Relaxed point defects in WFeIr2 (Cmcm)

Each is one defect in a periodic cell, named by the atoms that it adds and removes. Nearby atoms may have rearranged, and its site needn't be the most stable one. Unless it was free, the lattice is the bulk crystal's, which may come from another functional.

One Ir vacancy (Fe16Ir31W16, net moment 0.1 μB), relaxed in r2SCAN:
63
Lattice="-5.4548 0 -8.6178 5.4548 0 -8.6178 5.4548 -9.4303 0" pbc="T T T"
Fe 5.436 -7.884 -13.992
W 2.731 -7.845 -14.008
Ir 1.392 -5.554 -14.004
Ir 4.066 -5.563 -14.004
W -0.01 -3.13 -14.003
Fe 2.725 -3.134 -14.009
Ir -1.333 -0.835 -14.007
Ir 1.34 -0.777 -14.031
Ir 4.061 -3.875 -11.856
W 2.715 -1.582 -11.862
Ir 4.098 -8.576 -11.823
Ir 6.788 -8.593 -11.834
Fe 2.72 -6.299 -11.839
W 5.456 -6.3 -11.849
Ir 1.387 -3.882 -11.844
Fe -0.017 -1.573 -11.835
Fe -0.019 -7.884 -9.707
W 2.724 -7.885 -9.669
Fe 5.456 -7.849 -9.691
W 8.186 -7.845 -9.691
Ir -1.389 -5.563 -9.695
Ir 1.382 -5.602 -9.667
Ir 4.063 -5.553 -9.701
Ir 6.847 -5.554 -9.695
Fe -2.729 -3.134 -9.69
W 0.007 -3.137 -9.692
Fe 2.728 -3.146 -9.701
W 5.445 -3.13 -9.696
Ir -4.114 -0.777 -9.668
Ir -1.339 -0.844 -9.689
Ir 1.341 -0.849 -9.689
Ir 4.121 -0.835 -9.692
Ir 4.09 -8.589 -7.541
Ir 6.799 -8.596 -7.541
Ir 9.634 -8.59 -7.541
W -0.032 -6.339 -7.541
Fe 2.775 -6.271 -7.541
W 5.46 -6.294 -7.541
Fe 8.19 -6.291 -7.541
Ir -1.399 -3.874 -7.541
Ir 1.387 -3.883 -7.541
Ir 4.069 -3.875 -7.541
Ir 6.839 -3.862 -7.541
Fe -0.007 -1.585 -7.541
W 2.73 -1.603 -7.541
Fe 5.465 -1.573 -7.541
W -2.775 -1.528 -7.541
W 2.724 -7.885 -5.412
Fe 5.456 -7.849 -5.391
Ir 1.382 -5.602 -5.414
Ir 4.063 -5.553 -5.381
W 0.007 -3.137 -5.389
Fe 2.728 -3.146 -5.381
Ir -1.339 -0.844 -5.392
Ir 1.341 -0.849 -5.392
Ir 4.098 -8.576 -3.259
Ir 6.788 -8.593 -3.247
Fe 2.72 -6.299 -3.242
W 5.456 -6.3 -3.232
Ir 1.387 -3.882 -3.237
Ir 4.061 -3.875 -3.225
Fe -0.017 -1.573 -3.246
W 2.715 -1.582 -3.219
